Relaxed structures: Pnma ZrGe(001) on I4/mmm Gd2BiO2(101)

2 cells of ZrGe(001) on 2 of Gd2BiO2(101), with [010] along [010]; the film is strained by −0.5% and −0.7% in the plane and +0.4% along its normal. The learned potential PET-MAD placed the film on the substrate, for up to three pairs of terminations. DFT then relaxed up to 6 Å on each side of the interface, with the rest of the substrate held and the rest of the film rigid, and the same atoms of each slab alone.

The interface (8 Bi, 16 Gd, 20 Ge, 16 O and 20 Zr atoms), relaxed in r2SCAN+rVV10:
80
Lattice="3.8821 0 0 0 14.058 0 0 0 40.32" pbc="T T F"
Bi 3.876 3.99 6.729
Bi 1.935 11.019 6.729
O 3.878 0.405 6.872
O 1.937 7.434 6.872
Gd 1.935 1.353 7.148
Gd 3.876 8.382 7.148
Gd 1.937 5.974 8.497
Gd 3.878 13.003 8.497
O 1.938 0.004 8.829
O 3.879 7.033 8.829
Bi 0.004 3.176 9.724
Bi 1.945 10.205 9.724
O 1.94 6.472 10.681
O 3.881 13.501 10.681
Gd 1.938 0.499 11.004
Gd 3.879 7.528 11.004
Gd 1.941 4.843 12.201
Gd 0 11.872 12.201
O 0 5.927 12.513
O 1.941 12.956 12.513
Bi 0 2.144 13.446
Bi 1.941 9.173 13.446
O 1.941 5.391 14.378
O 0 12.419 14.378
Gd 0 6.474 14.69
Gd 1.941 13.503 14.69
Gd 1.84 3.722 15.915
Gd 0.102 10.752 15.915
O 3.785 4.824 16.252
O 2.038 11.853 16.252
Bi 3.751 1 17.314
Bi 2.075 8.03 17.314
O 1.73 4.257 18.141
O 0.212 11.286 18.141
Gd 3.695 5.382 18.391
Gd 2.129 12.412 18.391
Gd 1.527 2.536 19.556
Gd 0.415 9.566 19.555
O 3.48 3.675 19.971
O 2.345 10.705 19.971
Ge 1.045 6.528 21.539
Ge 0.9 13.558 21.538
Zr 3.073 4.577 21.781
Zr 2.754 11.606 21.781
Ge 1.067 2.839 22.73
Ge 0.879 9.868 22.73
Zr 2.928 0.883 22.995
Zr 2.899 7.912 22.995
Zr 0.991 5.508 24.343
Zr 0.954 12.537 24.342
Ge 2.926 3.57 24.493
Ge 2.902 10.599 24.493
Ge 2.909 0.039 25.579
Zr 0.974 1.999 25.639
Ge 2.919 7.068 25.579
Zr 0.971 9.028 25.639
Zr 2.914 4.459 27.098
Zr 2.914 11.488 27.098
Ge 0.973 6.392 27.218
Ge 0.973 13.421 27.218
Ge 0.972 2.879 28.268
Ge 0.972 9.908 28.268
Zr 2.913 0.949 28.387
Zr 2.913 7.978 28.387
Zr 0.972 5.477 29.802
Zr 0.972 12.506 29.802
Ge 2.914 3.538 29.908
Ge 2.914 10.567 29.908
Ge 2.912 7.02 31.017
Ge 2.912 14.049 31.017
Zr 0.972 1.943 31.067
Zr 0.972 8.972 31.067
Zr 2.916 4.455 32.497
Zr 2.916 11.484 32.497
Ge 0.976 6.315 33.075
Ge 0.976 13.344 33.075
Zr 2.913 1.119 33.614
Zr 2.913 8.149 33.614
Ge 0.972 2.946 33.691
Ge 0.972 9.975 33.691

The strained slab of Pnma ZrGe(001) alone (20 Ge and 20 Zr atoms), relaxed in r2SCAN+rVV10:
40
Lattice="3.8821 0 0 0 14.058 0 0 0 25.6" pbc="T T F"
Ge 0.973 6.567 6.77
Ge 0.973 13.596 6.77
Zr 2.914 4.733 6.889
Zr 2.914 11.762 6.888
Ge 0.973 2.901 7.582
Ge 0.973 9.93 7.582
Zr 2.914 0.989 8.07
Zr 2.914 8.018 8.07
Zr 0.973 5.54 9.438
Zr 0.973 12.569 9.438
Ge 2.914 3.618 9.519
Ge 2.914 10.647 9.519
Ge 2.914 0.109 10.648
Ge 2.914 7.138 10.648
Zr 0.973 2.077 10.681
Zr 0.973 9.106 10.68
Zr 2.914 4.534 12.155
Zr 2.914 11.563 12.155
Ge 0.973 6.467 12.276
Ge 0.973 13.496 12.276
Ge 0.972 2.954 13.325
Ge 0.972 9.983 13.325
Zr 2.913 1.024 13.444
Zr 2.913 8.053 13.444
Zr 0.972 5.551 14.86
Zr 0.972 12.58 14.86
Ge 2.914 3.613 14.966
Ge 2.914 10.642 14.966
Ge 2.912 0.066 16.075
Zr 0.972 2.017 16.125
Ge 2.912 7.095 16.075
Zr 0.972 9.046 16.125
Zr 2.916 4.529 17.555
Zr 2.916 11.558 17.555
Ge 0.976 6.389 18.133
Ge 0.976 13.418 18.133
Zr 2.913 1.194 18.671
Ge 0.972 3.021 18.748
Zr 2.913 8.223 18.671
Ge 0.972 10.05 18.748

The interface (8 Bi, 16 Gd, 20 Ge, 16 O and 20 Zr atoms), relaxed in r2SCAN+rVV10:
80
Lattice="3.8821 0 0 0 14.058 0 0 0 40.32" pbc="T T F"
O 3.878 0.632 6.521
O 1.937 7.662 6.521
Gd 1.937 1.556 6.97
Gd 3.878 8.585 6.97
Gd 1.938 6.052 8.144
Gd 3.879 13.081 8.144
O 1.937 0.037 8.418
O 3.878 7.066 8.418
Bi 3.866 3.372 9.03
Bi 1.925 10.401 9.03
O 1.939 6.543 10.258
O 3.88 13.572 10.258
Gd 1.938 0.564 10.66
Gd 3.879 7.593 10.66
Gd 1.941 4.843 11.77
Gd 0 11.872 11.77
O 0 5.927 12.082
O 1.941 12.956 12.082
Bi 0 2.144 13.015
Bi 1.941 9.173 13.015
O 1.941 5.391 13.947
O 0 12.419 13.947
Gd 0 6.474 14.259
Gd 1.941 13.503 14.259
Gd 1.873 3.703 15.439
Gd 0.069 10.732 15.439
O 3.817 4.797 15.766
O 2.006 11.826 15.766
Bi 3.711 1.007 16.857
Bi 2.118 8.036 16.858
O 1.797 4.206 17.641
O 0.145 11.235 17.641
Gd 3.75 5.313 17.937
Gd 2.073 12.343 17.937
Gd 1.654 2.642 19.206
Gd 0.288 9.672 19.206
O 3.564 3.825 19.656
O 2.261 10.854 19.656
Bi 3.767 0.067 20.034
Bi 2.053 7.095 20.034
Zr 3.132 4.578 21.609
Zr 2.694 11.607 21.609
Ge 1.181 2.761 22.107
Ge 0.762 9.79 22.107
Ge 0.967 6.222 22.905
Ge 0.977 13.251 22.905
Zr 3.026 1.164 23.085
Zr 2.8 8.193 23.085
Zr 1.008 3.675 24.626
Ge 2.918 5.586 24.614
Zr 0.936 10.704 24.626
Ge 2.907 12.615 24.614
Ge 2.939 2.035 25.693
Ge 2.886 9.063 25.693
Zr 0.989 0.099 25.83
Zr 0.953 7.128 25.83
Zr 2.912 4.66 27.269
Zr 2.912 11.689 27.269
Ge 0.971 2.727 27.39
Ge 0.971 9.756 27.39
Ge 0.971 6.24 28.439
Ge 0.971 13.269 28.439
Zr 2.911 1.141 28.558
Zr 2.911 8.17 28.558
Zr 0.971 3.642 29.974
Zr 0.971 10.671 29.974
Ge 2.913 5.581 30.079
Ge 2.913 12.61 30.079
Zr 0.97 0.147 31.239
Ge 2.91 2.099 31.189
Zr 0.97 7.176 31.239
Ge 2.91 9.128 31.189
Zr 2.914 4.664 32.669
Zr 2.914 11.693 32.669
Ge 0.974 2.804 33.247
Ge 0.974 9.833 33.247
Zr 2.911 0.97 33.785
Zr 2.911 7.999 33.785
Ge 0.971 6.173 33.862
Ge 0.971 13.202 33.862

The interface (8 Bi, 16 Gd, 20 Ge, 16 O and 20 Zr atoms), relaxed in r2SCAN+rVV10:
80
Lattice="3.8821 0 0 0 14.058 0 0 0 40.32" pbc="T T F"
Gd 1.943 5.443 6.747
O 0 6.394 6.682
Gd 0.002 12.472 6.747
O 1.941 13.424 6.682
Bi 3.877 2.952 8.033
Bi 1.936 9.981 8.033
O 1.94 6.301 8.652
O 3.881 13.33 8.652
Gd 1.939 0.32 8.807
Gd 3.88 7.349 8.807
Gd 1.941 4.796 10.309
Gd 3.882 11.825 10.309
O 3.881 5.925 10.516
O 1.94 12.954 10.516
Bi 0 2.144 11.452
Bi 1.941 9.173 11.452
O 1.941 5.391 12.385
O 0 12.419 12.385
Gd 0 6.474 12.696
Gd 1.941 13.503 12.696
Gd 1.941 3.771 13.939
Gd 0 10.8 13.939
O 0 4.854 14.25
O 1.941 11.883 14.25
Bi 3.867 1.088 15.15
Bi 1.957 8.118 15.147
O 1.845 4.332 16.107
O 0.097 11.36 16.107
Gd 3.791 5.442 16.39
Gd 2.034 12.47 16.39
Gd 1.742 2.707 17.655
Gd 0.202 9.735 17.655
O 3.684 3.817 17.946
O 2.142 10.845 17.946
Bi 3.867 0.154 18.764
Bi 1.956 7.181 18.766
O 1.574 3.279 19.911
O 0.373 10.308 19.911
Gd 3.472 4.561 20.011
Gd 2.357 11.589 20.011
Zr 1.153 2.025 21.576
Zr 0.798 9.054 21.576
Ge 2.97 0.037 21.736
Ge 2.864 7.067 21.737
Ge 3.006 3.649 22.807
Ge 2.829 10.678 22.807
Zr 0.985 5.656 23.093
Zr 0.967 12.685 23.094
Zr 2.938 1.027 24.395
Zr 2.897 8.056 24.396
Ge 0.997 2.951 24.488
Ge 0.957 9.98 24.488
Ge 0.972 6.485 25.64
Ge 0.982 13.515 25.64
Zr 2.927 4.519 25.682
Zr 2.908 11.548 25.682
Zr 0.977 2.08 27.134
Zr 0.977 9.109 27.134
Ge 2.918 0.147 27.254
Ge 2.918 7.176 27.254
Ge 2.918 3.66 28.304
Ge 2.918 10.689 28.304
Zr 0.976 5.59 28.423
Zr 0.976 12.619 28.423
Zr 2.918 1.063 29.839
Zr 2.918 8.092 29.839
Ge 0.978 3.002 29.944
Ge 0.978 10.03 29.944
Zr 2.917 4.597 31.104
Ge 0.975 6.549 31.054
Zr 2.917 11.626 31.104
Ge 0.975 13.578 31.054
Zr 0.979 2.085 32.534
Zr 0.979 9.114 32.534
Ge 2.921 0.225 33.112
Ge 2.921 7.254 33.112
Ge 2.918 3.593 33.727
Zr 0.976 5.42 33.65
Ge 2.918 10.623 33.727
Zr 0.976 12.449 33.65
